Relaxed crystal structures

Gd2TlN (P63/mmc), relaxed in r2SCAN:
{"group": "P6_3/mmc", "cell": {"a": 3.591, "c": 15.888}, "sites": [["Gd", "4f", "1/3", "2/3", 0.5845], ["Tl", "2c", "1/3", "2/3", 0.25], ["N", "2a", 0, 0, 0]]}

Cr2MnN (C2221), relaxed in r2SCAN:
{"group": "C222_1", "cell": {"a": 4.816, "b": 8.573, "c": 4.535}, "sites": [["Cr", "8c", 0.8182, 0.1703, 0.0182], ["Mn", "4a", 0.3072, 0, 0], ["N", "4b", 0, 0.3404, 0.25]]}

Cr2MnN (C2221), no spin, relaxed in r2SCAN:
{"group": "C222_1", "cell": {"a": 4.651, "b": 7.885, "c": 4.277}, "sites": [["Cr", "8c", 0.8409, 0.1594, -0.0104], ["Mn", "4a", 0.3305, 0, 0], ["N", "4b", 0, 0.3326, 0.25]]}

Mo2ZnN (P63/mmc), relaxed in PBE:
{"group": "P6_3/mmc", "cell": {"a": 2.829, "c": 14.73}, "sites": [["Mo", "4f", "1/3", "2/3", 0.5953], ["Zn", "2c", "1/3", "2/3", 0.25], ["N", "2a", 0, 0, 0]]}

Mo2ZnN (P-6m2), relaxed in r2SCAN:
{"group": "P-6m2", "cell": {"a": 2.834, "c": 7.264}, "sites": [["Mo", "2h", "1/3", "2/3", 0.3087], ["Zn", "1a", 0, 0, 0], ["N", "1f", "2/3", "1/3", 0.5]]}

Mo2ZnN (P63/mmc), relaxed in r2SCAN:
{"group": "P6_3/mmc", "cell": {"a": 2.796, "c": 14.863}, "sites": [["Mo", "4f", "1/3", "2/3", 0.1537], ["Zn", "2a", 0, 0, 0], ["N", "2d", "2/3", "1/3", 0.25]]}

Mo2ZnN (Cmcm), relaxed in PBE:
{"group": "Cmcm", "cell": {"a": 2.868, "b": 16.844, "c": 4.196}, "sites": [["Mo", "4c", 0, 0.6912, 0.25], ["Mo", "4c", 0, 0.884, 0.25], ["Zn", "4c", 0, 0.5363, 0.25], ["N", "4c", 0, 0.2911, 0.25]]}

Mo2ZnN (P63mc), relaxed in r2SCAN:
{"group": "P6_3mc", "cell": {"a": 2.844, "c": 14.429}, "sites": [["Mo", "2a", 0, 0, 0.154], ["Mo", "2a", 0, 0, 0.3455], ["Zn", "2b", "1/3", "2/3", 0.0001], ["N", "2b", "1/3", "2/3", 0.2486]]}

Mo2ZnN (P-3m1), relaxed in r2SCAN:
{"group": "P-3m1", "cell": {"a": 2.841, "c": 14.445}, "sites": [["Mo", "2d", "1/3", "2/3", 0.2263], ["Mo", "2d", "1/3", "2/3", 0.4207], ["Zn", "2d", "2/3", "1/3", 0.0737], ["N", "2d", "2/3", "1/3", 0.3221]]}

Mo2ZnN (P-3m1), relaxed in r2SCAN:
{"group": "P-3m1", "cell": {"a": 2.847, "c": 28.777}, "sites": [["Mo", "2d", "1/3", "2/3", 0.1132], ["Mo", "2d", "1/3", "2/3", 0.2092], ["Mo", "2d", "1/3", "2/3", 0.3631], ["Mo", "2d", "1/3", "2/3", 0.4606], ["Zn", "2d", "2/3", "1/3", 0.0368], ["Zn", "2d", "2/3", "1/3", 0.2861], ["N", "2d", "2/3", "1/3", 0.1614], ["N", "2d", "2/3", "1/3", 0.4108]]}
